Relaxed structures: Fd-3m YPt2(100) on Fm-3m Au(100)

4 cells of YPt2(100) on 13 of Au(100), with [01-1] along [015]; the film is strained by −2.9% and −2.9% in the plane and +3.3% along its normal. The learned potential PET-MAD placed the film on the substrate, for up to three pairs of terminations. DFT then relaxed up to 6 Å on each side of the interface, with the rest of the substrate held and the rest of the film rigid, and the same atoms of each slab alone.

The interface (78 Au, 56 Pt and 28 Y atoms), relaxed in r2SCAN+rVV10:
162
Lattice="-8.722 -5.8147 0 5.8147 -8.722 0 0 0 38.4" pbc="T T F"
Au -1.451 -13.089 6.883
Au -4.358 -10.182 6.883
Au -1.451 -10.182 6.883
Au 1.456 -10.182 6.883
Au -7.266 -7.274 6.883
Au -4.358 -7.274 6.883
Au -1.451 -7.274 6.883
Au 1.456 -7.274 6.883
Au 4.364 -7.274 6.883
Au -4.358 -4.367 6.883
Au -1.451 -4.367 6.883
Au 1.456 -4.367 6.883
Au -1.451 -1.46 6.883
Au -2.906 -11.637 8.919
Au 0.001 -11.637 8.919
Au -5.814 -8.729 8.919
Au -2.906 -8.729 8.919
Au 0.001 -8.729 8.919
Au 2.908 -8.729 8.919
Au -5.814 -5.822 8.919
Au -2.906 -5.822 8.919
Au 0.001 -5.822 8.919
Au 2.908 -5.822 8.919
Au -2.906 -2.915 8.919
Au 0.001 -2.915 8.919
Au 0.001 -0.007 8.919
Au -1.447 -13.08 10.987
Au -4.354 -10.173 10.987
Au -1.447 -10.173 10.987
Au 1.46 -10.173 10.987
Au -7.262 -7.265 10.987
Au -4.354 -7.265 10.987
Au -1.447 -7.265 10.987
Au 1.46 -7.265 10.987
Au 4.368 -7.265 10.987
Au -4.354 -4.358 10.987
Au -1.447 -4.358 10.987
Au 1.46 -4.358 10.987
Au -1.447 -1.451 10.987
Au -2.832 -8.69 12.932
Au -2.902 -5.776 12.911
Au -5.906 -8.685 13.012
Au 0.048 -8.678 12.97
Au 2.953 -8.739 13.011
Au -5.787 -5.854 12.982
Au -2.948 -2.902 12.999
Au -0.063 -2.932 13.042
Au -2.89 -11.704 13.109
Au -0.03 -11.61 13.134
Au 2.942 -5.893 13.113
Au -0.023 -5.745 13.134
Au -2.892 -14.517 13.255
Au -4.272 -9.865 14.829
Au 1.472 -10.073 15.1
Au -2.001 -7.067 15.086
Au -3.832 -4.484 15.127
Au -1.562 -1.699 15.122
Au -1.232 -9.747 15.184
Au -7.487 -7.588 15.241
Au 1.12 -7.298 15.155
Au -6.581 -4.583 15.2
Au 1.665 -4.524 15.225
Au 3.864 -7.661 15.405
Au -4.803 -7.181 15.421
Au -1.11 -4.492 15.7
Au -2.854 -11.803 16.04
Au -8.159 -5.67 17.111
Au -3.419 -2.784 17.222
Au -0.587 -7.167 17.335
Au -4.993 -10.214 17.357
Au -4.889 -5.342 17.628
Au 2.319 -6.861 17.682
Au -0.587 -2.508 17.657
Au -2.074 -9.783 17.844
Au -3.448 -7.534 17.846
Au -0.676 -11.989 17.869
Au 0.848 -4.668 17.933
Au 3.72 -9.031 17.96
Y -6.419 -7.815 18.197
Y 0.821 -9.409 18.492
Y -2.064 -5.004 18.691
Y -3.539 -12.334 18.873
Pt -4.515 -3.47 19.749
Pt 0.049 -0.835 19.757
Pt -3.871 -9.412 19.925
Pt -1.664 -8.027 19.927
Pt 0.561 -6.602 19.917
Pt 2.725 -5.179 19.937
Pt -6.484 -5.171 19.978
Pt -2.233 -2.112 20.016
Y -1.184 -10.935 20.847
Y -4.215 -6.665 20.813
Y 0.29 -3.6 20.78
Y 3.03 -8.08 20.87
Pt -2.666 -4.238 21.602
Pt -2.761 -13.489 21.678
Pt 0.257 -8.568 21.707
Pt -4.149 -11.275 21.844
Pt -5.679 -9.168 21.887
Pt -7.132 -6.93 21.928
Pt 1.728 -10.771 21.99
Pt -1.16 -6.366 21.97
Y -2.694 -8.788 22.805
Y 1.641 -5.849 22.815
Y -5.58 -4.449 22.805
Y -1.237 -1.507 22.813
Pt -2.233 -11.686 23.682
Pt 2.07 -8.708 23.714
Pt -5.158 -7.282 23.718
Pt -0.842 -4.304 23.668
Pt 4.282 -7.283 23.823
Pt -3.003 -5.777 23.849
Pt -0.103 -10.155 23.874
Pt 1.374 -2.895 23.916
Y -4.899 -10.233 24.766
Y -0.538 -7.326 24.766
Y -7.806 -5.872 24.766
Y -3.445 -2.965 24.766
Pt -0.538 -12.05 25.752
Pt -1.992 -9.87 25.752
Pt 3.823 -9.143 25.752
Pt -3.445 -7.689 25.752
Pt 2.369 -6.962 25.752
Pt -4.899 -5.508 25.752
Pt 0.916 -4.782 25.752
Pt -0.538 -2.601 25.752
Y -3.444 -12.412 26.735
Y 0.917 -9.505 26.735
Y -6.351 -8.051 26.735
Y -1.99 -5.144 26.735
Pt -3.796 -9.498 27.693
Pt -1.622 -8.045 27.675
Pt 0.565 -6.591 27.693
Pt -6.703 -5.137 27.693
Pt 2.739 -5.138 27.675
Pt -4.53 -3.684 27.675
Pt -2.342 -2.23 27.693
Pt -0.169 -0.777 27.675
Y -1.26 -10.96 28.787
Y 3.101 -8.053 28.787
Y -4.167 -6.599 28.787
Y 0.194 -3.692 28.787
Pt -2.718 -13.503 29.6
Pt -4.173 -11.33 29.594
Pt 1.643 -10.595 29.6
Pt -5.626 -9.142 29.6
Pt 0.188 -8.423 29.594
Pt -7.08 -6.969 29.594
Pt -1.265 -6.234 29.6
Pt -2.719 -4.062 29.594
Y -2.712 -8.775 31.006
Y 1.649 -5.868 31.006
Y -5.619 -4.414 31.006
Y -1.258 -1.507 31.006
Pt -2.31 -11.655 31.493
Pt -0.197 -10.252 31.509
Pt 2.051 -8.747 31.493
Pt -5.218 -7.294 31.493
Pt 4.164 -7.344 31.509
Pt -3.104 -5.89 31.509
Pt -0.857 -4.386 31.493
Pt 1.257 -2.983 31.509

The strained slab of Fd-3m YPt2(100) alone (56 Pt and 28 Y atoms), relaxed in r2SCAN+rVV10:
84
Lattice="-8.722 -5.8147 0 5.8147 -8.722 0 0 0 25.6" pbc="T T F"
Y 0.904 -9.447 6.52
Y -6.362 -8.059 6.52
Y -3.559 -12.157 6.558
Y -1.888 -5.341 6.554
Pt -3.759 -9.469 7.403
Pt -1.709 -8.031 7.436
Pt 0.53 -6.449 7.393
Pt -6.518 -5.329 7.393
Pt 2.732 -5.25 7.426
Pt -4.771 -3.468 7.432
Pt -2.463 -1.979 7.397
Pt -0.106 -1 7.44
Y -1.244 -10.896 8.542
Y 3.118 -8.035 8.515
Y -4.209 -6.587 8.533
Y 0.17 -3.662 8.523
Pt -2.766 -13.333 9.101
Pt -2.662 -4.156 9.099
Pt -5.736 -9.014 9.226
Pt 0.311 -8.472 9.222
Pt -4.224 -11.154 9.487
Pt -1.192 -6.326 9.49
Pt 1.748 -10.691 9.556
Pt -7.168 -6.792 9.556
Y -2.716 -8.736 10.444
Y 1.653 -5.84 10.428
Y -5.623 -4.378 10.43
Y -1.256 -1.477 10.436
Pt -2.329 -11.71 11.343
Pt -0.204 -10.145 11.344
Pt 4.225 -7.342 11.308
Pt -3.106 -5.778 11.331
Pt -0.937 -4.333 11.319
Pt 1.972 -8.712 11.376
Pt -5.23 -7.343 11.356
Pt 1.318 -2.964 11.367
Y -4.891 -10.194 12.335
Y -0.53 -7.287 12.335
Y -7.799 -5.833 12.335
Y -3.438 -2.926 12.335
Pt -0.53 -12.011 13.321
Pt -1.984 -9.831 13.321
Pt 3.831 -9.104 13.321
Pt -3.438 -7.65 13.321
Pt 2.377 -6.923 13.321
Pt -4.891 -5.47 13.321
Pt 0.923 -4.743 13.321
Pt -0.53 -2.562 13.321
Y -3.437 -12.374 14.303
Y 0.924 -9.466 14.303
Y -6.344 -8.013 14.303
Y -1.983 -5.105 14.303
Pt -1.615 -8.006 15.244
Pt 2.746 -5.099 15.244
Pt -4.522 -3.645 15.244
Pt -0.161 -0.738 15.244
Pt -3.788 -9.459 15.261
Pt 0.573 -6.552 15.261
Pt -6.696 -5.098 15.261
Pt -2.335 -2.191 15.261
Y -1.252 -10.921 16.356
Y 3.109 -8.014 16.356
Y -4.159 -6.561 16.356
Y 0.202 -3.653 16.356
Pt -2.711 -13.464 17.169
Pt -4.165 -11.292 17.163
Pt 1.65 -10.557 17.169
Pt -5.618 -9.103 17.169
Pt 0.196 -8.384 17.163
Pt -7.073 -6.931 17.163
Pt -1.257 -6.196 17.169
Pt -2.712 -4.023 17.163
Y -2.704 -8.737 18.575
Y 1.657 -5.829 18.575
Y -5.612 -4.375 18.575
Y -1.251 -1.468 18.575
Pt -2.303 -11.616 19.061
Pt -0.19 -10.213 19.077
Pt 2.058 -8.709 19.061
Pt -5.21 -7.255 19.061
Pt 4.171 -7.305 19.077
Pt -3.097 -5.852 19.077
Pt -0.849 -4.348 19.061
Pt 1.264 -2.945 19.077

The interface (78 Au, 56 Pt and 28 Y atoms), relaxed in r2SCAN+rVV10:
162
Lattice="-8.722 -5.8147 0 5.8147 -8.722 0 0 0 38.4" pbc="T T F"
Au -1.451 -13.089 6.605
Au -4.358 -10.182 6.605
Au -1.451 -10.182 6.605
Au 1.456 -10.182 6.605
Au -7.266 -7.274 6.605
Au -4.358 -7.274 6.605
Au -1.451 -7.274 6.605
Au 1.456 -7.274 6.605
Au 4.364 -7.274 6.605
Au -4.358 -4.367 6.605
Au -1.451 -4.367 6.605
Au 1.456 -4.367 6.605
Au -1.451 -1.46 6.605
Au -2.906 -11.637 8.642
Au 0.001 -11.637 8.642
Au -5.814 -8.729 8.642
Au -2.906 -8.729 8.642
Au 0.001 -8.729 8.642
Au 2.908 -8.729 8.642
Au -5.814 -5.822 8.642
Au -2.906 -5.822 8.642
Au 0.001 -5.822 8.642
Au 2.908 -5.822 8.642
Au -2.906 -2.915 8.642
Au 0.001 -2.915 8.642
Au 0.001 -0.007 8.642
Au -1.447 -13.08 10.709
Au -4.354 -10.173 10.709
Au -1.447 -10.173 10.709
Au 1.46 -10.173 10.709
Au -7.262 -7.265 10.709
Au -4.354 -7.265 10.709
Au -1.447 -7.265 10.709
Au 1.46 -7.265 10.709
Au 4.368 -7.265 10.709
Au -4.354 -4.358 10.709
Au -1.447 -4.358 10.709
Au 1.46 -4.358 10.709
Au -1.447 -1.451 10.709
Au -2.847 -11.65 12.681
Au -5.835 -8.659 12.685
Au 0.043 -8.733 12.745
Au -2.859 -8.632 12.734
Au 2.868 -5.876 12.713
Au -0.039 -0.026 12.743
Au 0.086 -11.654 12.792
Au 2.941 -8.843 12.808
Au -0.013 -5.816 12.769
Au -5.772 -5.75 12.756
Au -2.896 -5.703 12.784
Au -0.118 -2.895 12.785
Au -2.918 -2.917 12.958
Au -4.342 -10.164 14.472
Au -7.334 -7.287 14.636
Au -1.471 -13.052 14.727
Au -1.427 -10.243 14.746
Au 4.361 -7.311 14.725
Au 1.395 -4.292 14.703
Au 1.558 -7.404 14.801
Au -1.436 -7.241 14.776
Au -4.278 -6.997 14.781
Au 1.432 -10.218 14.896
Au -1.436 -4.343 14.942
Au -3.989 -4.089 15.895
Au -2.062 -1.941 16.272
Au -3.06 -8.879 16.467
Au 3.115 -5.599 16.504
Au -0.037 -0.105 16.518
Au -5.872 -8.585 16.641
Au 0.145 -5.951 16.672
Au -5.99 -5.873 16.693
Au -0.009 -8.785 16.854
Au -0.503 -11.665 17.065
Au -3.176 -11.762 17.739
Au -2 -4.436 17.888
Au 3.764 -8.292 18.22
Au -3.569 -7.002 18.315
Au 0.96 -3.922 18.312
Y 1.818 -10.548 18.523
Pt -0.662 -1.85 18.644
Pt -1.907 -9.28 18.815
Pt -4.846 -4.563 18.754
Pt 2.117 -6.267 18.857
Y -4.84 -9.667 19.185
Y -7.647 -5.363 19.249
Y -0.583 -6.82 19.328
Pt -2.283 -11.311 20.434
Pt 2.029 -8.38 20.453
Pt -2.96 -5.346 20.491
Pt -0.748 -3.905 20.509
Pt 1.34 -2.341 20.506
Pt 4.144 -6.831 20.577
Pt -5.165 -6.713 20.563
Pt -0.184 -9.807 20.703
Y -1.354 -1.088 21.242
Y -5.428 -3.817 21.386
Y -2.671 -8.274 21.456
Y 1.703 -5.34 21.488
Pt -2.543 -13.221 22.275
Pt -5.426 -8.802 22.261
Pt 1.81 -10.159 22.447
Pt -1.102 -5.836 22.362
Pt -3.91 -10.977 22.591
Pt 0.411 -7.971 22.553
Pt -6.855 -6.625 22.636
Pt -2.529 -3.66 22.561
Y 3.264 -7.592 23.415
Y -4.061 -6.095 23.433
Y 0.281 -3.15 23.416
Y -1.15 -10.502 23.458
Pt -3.697 -8.994 24.41
Pt -1.517 -7.54 24.41
Pt 0.664 -6.087 24.41
Pt -6.605 -4.633 24.41
Pt 2.844 -4.633 24.41
Pt -4.424 -3.179 24.41
Pt -2.244 -1.725 24.41
Pt -0.063 -0.272 24.41
Y -3.334 -11.901 25.396
Y 1.027 -8.994 25.396
Y -6.241 -7.54 25.396
Y -1.88 -4.633 25.396
Pt -0.426 -11.538 26.381
Pt -1.88 -9.357 26.381
Pt 3.934 -8.63 26.381
Pt -3.334 -7.177 26.381
Pt 2.481 -6.45 26.381
Pt -4.788 -4.996 26.381
Pt 1.027 -4.269 26.381
Pt -0.426 -2.089 26.381
Y -4.78 -9.716 27.311
Y -0.419 -6.808 27.311
Y -7.687 -5.354 27.311
Y -3.326 -2.447 27.311
Pt -2.281 -11.205 28.317
Pt 2.08 -8.297 28.317
Pt -5.188 -6.844 28.317
Pt -0.827 -3.936 28.317
Pt -0.093 -9.735 28.36
Pt 4.268 -6.828 28.36
Pt -3.001 -5.374 28.36
Pt 1.361 -2.467 28.36
Y -2.569 -8.242 29.201
Y 1.792 -5.334 29.201
Y -5.476 -3.88 29.201
Y -1.115 -0.973 29.201
Pt -2.634 -13.054 30.292
Pt -4.113 -10.806 30.292
Pt 1.727 -10.147 30.292
Pt -5.541 -8.693 30.292
Pt 0.248 -7.899 30.292
Pt -7.02 -6.445 30.292
Pt -1.18 -5.786 30.292
Pt -2.659 -3.538 30.292
Y -1.086 -10.399 31.264
Y 3.275 -7.491 31.264
Y -3.993 -6.038 31.264
Y 0.368 -3.13 31.264
Pt -3.257 -8.691 31.772
Pt 1.103 -5.784 31.772
Pt -6.165 -4.33 31.772
Pt -1.804 -1.423 31.772

The strained slab of Fd-3m YPt2(100) alone (56 Pt and 28 Y atoms), relaxed in r2SCAN+rVV10:
84
Lattice="-8.722 -5.8147 0 5.8147 -8.722 0 0 0 25.92" pbc="T T F"
Pt -2.162 -8.954 6.61
Pt 2.199 -6.047 6.61
Pt -5.07 -4.593 6.611
Pt -0.708 -1.686 6.61
Y -4.884 -9.589 7.071
Y -0.523 -6.681 7.071
Y -7.792 -5.228 7.071
Y -3.431 -2.321 7.071
Pt -2.197 -11.216 8.053
Pt -0.085 -9.793 8.086
Pt 2.164 -8.309 8.052
Pt -5.104 -6.856 8.052
Pt 4.276 -6.886 8.087
Pt -2.992 -5.432 8.087
Pt -0.744 -3.947 8.053
Pt 1.369 -2.525 8.086
Y -2.677 -8.167 9.142
Y 1.684 -5.26 9.142
Y -5.584 -3.806 9.142
Y -1.223 -0.899 9.142
Pt -4.136 -10.684 9.878
Pt 0.226 -7.776 9.877
Pt -7.043 -6.323 9.877
Pt -2.682 -3.416 9.878
Pt -2.695 -12.852 10.133
Pt 1.666 -9.944 10.133
Pt -5.602 -8.491 10.133
Pt -1.241 -5.583 10.133
Y -1.19 -10.382 11.078
Y 3.171 -7.474 11.078
Y -4.097 -6.021 11.078
Y 0.264 -3.113 11.078
Pt -3.694 -8.986 11.994
Pt -1.513 -7.533 11.994
Pt 0.667 -6.079 11.994
Pt -6.601 -4.625 11.994
Pt 2.848 -4.625 11.994
Pt -4.42 -3.172 11.994
Pt -2.24 -1.718 11.994
Pt -0.059 -0.264 11.994
Y -3.33 -11.894 12.98
Y 1.031 -8.986 12.98
Y -6.238 -7.533 12.98
Y -1.877 -4.625 12.98
Pt -0.423 -11.53 13.966
Pt -1.876 -9.35 13.966
Pt 3.938 -8.623 13.966
Pt -3.33 -7.169 13.966
Pt 2.485 -6.442 13.966
Pt -4.784 -4.989 13.966
Pt 1.031 -4.262 13.966
Pt -0.423 -2.081 13.966
Y -4.776 -9.708 14.896
Y -0.415 -6.801 14.896
Y -7.683 -5.347 14.896
Y -3.322 -2.44 14.896
Pt -2.277 -11.197 15.902
Pt -0.09 -9.728 15.944
Pt 2.084 -8.29 15.902
Pt -5.184 -6.836 15.902
Pt 4.271 -6.821 15.944
Pt -2.997 -5.367 15.944
Pt -0.823 -3.929 15.902
Pt 1.364 -2.46 15.944
Y -2.565 -8.234 16.785
Y 1.796 -5.327 16.785
Y -5.472 -3.873 16.785
Y -1.111 -0.966 16.785
Pt -2.63 -13.047 17.876
Pt -4.109 -10.799 17.876
Pt 1.731 -10.14 17.876
Pt -5.537 -8.686 17.876
Pt 0.252 -7.891 17.876
Pt -7.017 -6.438 17.876
Pt -1.176 -5.779 17.876
Pt -2.656 -3.53 17.876
Y -1.082 -10.391 18.848
Y 3.279 -7.484 18.848
Y -3.99 -6.03 18.848
Y 0.371 -3.123 18.848
Pt -3.254 -8.684 19.356
Pt 1.107 -5.776 19.356
Pt -6.161 -4.323 19.356
Pt -1.8 -1.415 19.356

The interface (78 Au, 56 Pt and 28 Y atoms), relaxed in r2SCAN+rVV10:
162
Lattice="-8.722 -5.8147 0 5.8147 -8.722 0 0 0 38.4" pbc="T T F"
Au -1.451 -13.089 6.697
Au -4.358 -10.182 6.697
Au -1.451 -10.182 6.697
Au 1.456 -10.182 6.697
Au -7.266 -7.274 6.697
Au -4.358 -7.274 6.697
Au -1.451 -7.274 6.697
Au 1.456 -7.274 6.697
Au 4.364 -7.274 6.697
Au -4.358 -4.367 6.697
Au -1.451 -4.367 6.697
Au 1.456 -4.367 6.697
Au -1.451 -1.46 6.697
Au -2.906 -11.637 8.734
Au 0.001 -11.637 8.734
Au -5.814 -8.729 8.734
Au -2.906 -8.729 8.734
Au 0.001 -8.729 8.734
Au 2.908 -8.729 8.734
Au -5.814 -5.822 8.734
Au -2.906 -5.822 8.734
Au 0.001 -5.822 8.734
Au 2.908 -5.822 8.734
Au -2.906 -2.915 8.734
Au 0.001 -2.915 8.734
Au 0.001 -0.007 8.734
Au -1.447 -13.08 10.802
Au -4.354 -10.173 10.802
Au -1.447 -10.173 10.802
Au 1.46 -10.173 10.802
Au -7.262 -7.265 10.802
Au -4.354 -7.265 10.802
Au -1.447 -7.265 10.802
Au 1.46 -7.265 10.802
Au 4.368 -7.265 10.802
Au -4.354 -4.358 10.802
Au -1.447 -4.358 10.802
Au 1.46 -4.358 10.802
Au -1.447 -1.451 10.802
Au -5.806 -8.717 12.848
Au -5.85 -5.796 12.83
Au -2.91 -5.787 12.837
Au 0.018 -5.832 12.838
Au 2.958 -5.824 12.831
Au -2.869 -11.611 12.852
Au -0.002 -11.587 12.882
Au 0.016 -8.75 12.864
Au 2.925 -8.753 12.884
Au -2.861 -8.698 12.85
Au 5.791 -8.729 12.853
Au -2.907 -2.868 12.863
Au -0.03 -2.921 12.85
Au 1.496 -7.327 14.822
Au -4.38 -7.189 14.825
Au 1.492 -4.428 14.826
Au -4.388 -4.289 14.819
Au -1.497 -13.122 14.902
Au -4.256 -10.136 14.859
Au -7.355 -7.295 14.857
Au -1.437 -7.252 14.898
Au 4.422 -7.213 14.902
Au -1.455 -4.366 14.898
Au -1.379 -10.111 15.011
Au -1.512 -1.507 15.01
Au 1.463 -10.169 15.118
Au -5.805 -8.714 16.714
Au 0.174 -6.003 16.827
Au -3.071 -5.608 16.828
Au -0.04 -11.867 16.891
Au 2.968 -8.471 16.89
Au -2.934 -11.424 17.02
Au -2.914 -8.498 16.994
Au 0.027 -3.115 16.99
Au 0.045 -0.186 17.011
Au -5.954 -5.978 17.127
Au 3.065 -5.636 17.128
Au -0.035 -8.727 17.388
Au -2.852 -2.886 17.404
Pt -1.641 -12.564 19.12
Pt -4.773 -7.852 19.112
Pt 4.576 -7.749 19.11
Pt 1.891 -3.757 19.114
Pt -2.377 -6.743 19.165
Pt -0.508 -4.857 19.165
Pt 0.315 -10.761 19.262
Pt 2.632 -9.563 19.27
Y 1.672 -6.827 19.343
Y -4.567 -4.786 19.349
Y -2.307 -9.656 19.56
Y -0.56 -1.939 19.551
Pt -3.51 -11.919 21.102
Pt -4.999 -9.744 21.075
Pt -6.603 -7.671 21.072
Pt -8.095 -5.497 21.101
Pt 0.797 -9.041 21.204
Pt -0.648 -6.835 21.155
Pt -2.234 -4.769 21.155
Pt -3.677 -2.564 21.205
Y -3.648 -7.248 21.835
Y 0.765 -4.356 21.832
Y -0.685 -11.71 21.879
Y 3.62 -8.615 21.878
Pt -1.14 -8.73 22.983
Pt -6.134 -5.792 22.963
Pt 3.243 -5.815 22.956
Pt -1.751 -2.88 22.994
Pt -3.315 -10.185 23.118
Pt -3.932 -4.331 23.149
Pt 0.425 -1.426 23.108
Pt 1.041 -7.279 23.156
Y -2.895 -13.071 23.984
Y 1.467 -10.163 23.987
Y -5.804 -8.71 23.972
Y -1.441 -5.801 23.985
Pt -1.441 -10.526 24.994
Pt -2.894 -8.346 24.994
Pt 2.92 -7.619 24.994
Pt -4.348 -6.165 24.994
Pt 1.467 -5.439 24.994
Pt -5.802 -3.985 24.994
Pt 0.013 -3.258 24.994
Pt -1.441 -1.077 24.994
Y -4.348 -10.89 25.98
Y 0.013 -7.982 25.98
Y -7.255 -6.529 25.98
Y -2.894 -3.621 25.98
Pt 0.387 -10.882 26.945
Pt 4.748 -7.975 26.945
Pt -2.521 -6.521 26.945
Pt 1.84 -3.614 26.945
Pt -1.801 -12.339 26.957
Pt 2.56 -9.431 26.957
Pt -4.708 -7.977 26.957
Pt -0.347 -5.07 26.957
Y -2.165 -9.437 27.868
Y 2.196 -6.53 27.868
Y -5.072 -5.076 27.868
Y -0.711 -2.169 27.868
Pt -3.629 -11.978 28.93
Pt -5.071 -9.802 28.93
Pt 0.732 -9.071 28.93
Pt -6.536 -7.617 28.93
Pt -0.71 -6.895 28.93
Pt -7.979 -5.441 28.93
Pt -2.175 -4.71 28.93
Pt -3.618 -2.534 28.93
Y -0.716 -11.619 29.743
Y 3.645 -8.711 29.743
Y -3.624 -7.258 29.743
Y 0.737 -4.35 29.743
Pt -3.206 -10.134 30.865
Pt -1.132 -8.737 30.867
Pt 1.155 -7.227 30.865
Pt -6.113 -5.774 30.865
Pt 3.229 -5.83 30.867
Pt -4.04 -4.376 30.867
Pt -1.752 -2.866 30.865
Pt 0.322 -1.469 30.867
Y -2.896 -13.078 31.666
Y 1.465 -10.17 31.666
Y -5.803 -8.716 31.666
Y -1.442 -5.809 31.666

The strained slab of Fd-3m YPt2(100) alone (56 Pt and 28 Y atoms), relaxed in r2SCAN+rVV10:
84
Lattice="-8.722 -5.8147 0 5.8147 -8.722 0 0 0 25.6" pbc="T T F"
Pt -1.96 -12.443 6.448
Pt 2.402 -9.537 6.449
Pt -4.867 -8.082 6.449
Pt -0.506 -5.176 6.449
Pt 0.173 -11.03 6.709
Pt 4.534 -8.122 6.709
Pt -2.735 -6.669 6.709
Pt 1.626 -3.761 6.709
Y -2.306 -9.53 7.174
Y 2.056 -6.622 7.175
Y -5.212 -5.169 7.175
Y -0.853 -2.262 7.175
Pt -3.606 -11.994 8.47
Pt -5.067 -9.792 8.455
Pt 0.754 -9.085 8.468
Pt -6.513 -7.633 8.47
Pt -0.707 -6.884 8.456
Pt -7.974 -5.431 8.455
Pt -2.153 -4.724 8.468
Pt -3.614 -2.522 8.457
Y -0.797 -11.674 9.345
Y 3.564 -8.767 9.345
Y -3.704 -7.314 9.345
Y 0.656 -4.406 9.345
Pt -1.283 -8.844 10.178
Pt 3.078 -5.936 10.178
Pt -4.19 -4.484 10.178
Pt 0.17 -1.575 10.178
Pt -3.475 -10.307 10.569
Pt 0.886 -7.4 10.568
Pt -6.383 -5.946 10.569
Pt -2.021 -3.039 10.569
Y -2.966 -13.118 11.399
Y 1.395 -10.211 11.399
Y -5.873 -8.757 11.399
Y -1.512 -5.85 11.399
Pt -1.439 -10.524 12.338
Pt -2.893 -8.344 12.338
Pt 2.922 -7.617 12.338
Pt -4.346 -6.163 12.338
Pt 1.468 -5.436 12.338
Pt -5.8 -3.983 12.338
Pt 0.015 -3.256 12.338
Pt -1.439 -1.075 12.338
Y -4.346 -10.888 13.323
Y 0.015 -7.98 13.323
Y -7.254 -6.527 13.323
Y -2.893 -3.619 13.323
Pt -1.799 -12.337 14.3
Pt 0.388 -10.88 14.288
Pt 2.562 -9.429 14.3
Pt -4.707 -7.976 14.3
Pt 4.749 -7.973 14.288
Pt -2.519 -6.519 14.288
Pt -0.346 -5.068 14.3
Pt 1.842 -3.612 14.288
Y -2.164 -9.435 15.211
Y 2.197 -6.528 15.211
Y -5.071 -5.074 15.211
Y -0.71 -2.167 15.211
Pt -3.627 -11.976 16.274
Pt -5.07 -9.8 16.273
Pt 0.734 -9.069 16.274
Pt -6.534 -7.615 16.274
Pt -0.709 -6.893 16.273
Pt -7.977 -5.439 16.273
Pt -2.173 -4.708 16.274
Pt -3.616 -2.532 16.273
Y -0.715 -11.617 17.087
Y 3.646 -8.709 17.087
Y -3.622 -7.256 17.087
Y 0.739 -4.348 17.087
Pt -3.204 -10.133 18.208
Pt -1.131 -8.735 18.21
Pt 1.157 -7.225 18.208
Pt -6.112 -5.771 18.208
Pt 3.23 -5.828 18.21
Pt -4.038 -4.374 18.21
Pt -1.751 -2.864 18.208
Pt 0.323 -1.467 18.21
Y -2.894 -13.076 19.009
Y 1.467 -10.168 19.009
Y -5.802 -8.714 19.009
Y -1.441 -5.807 19.009
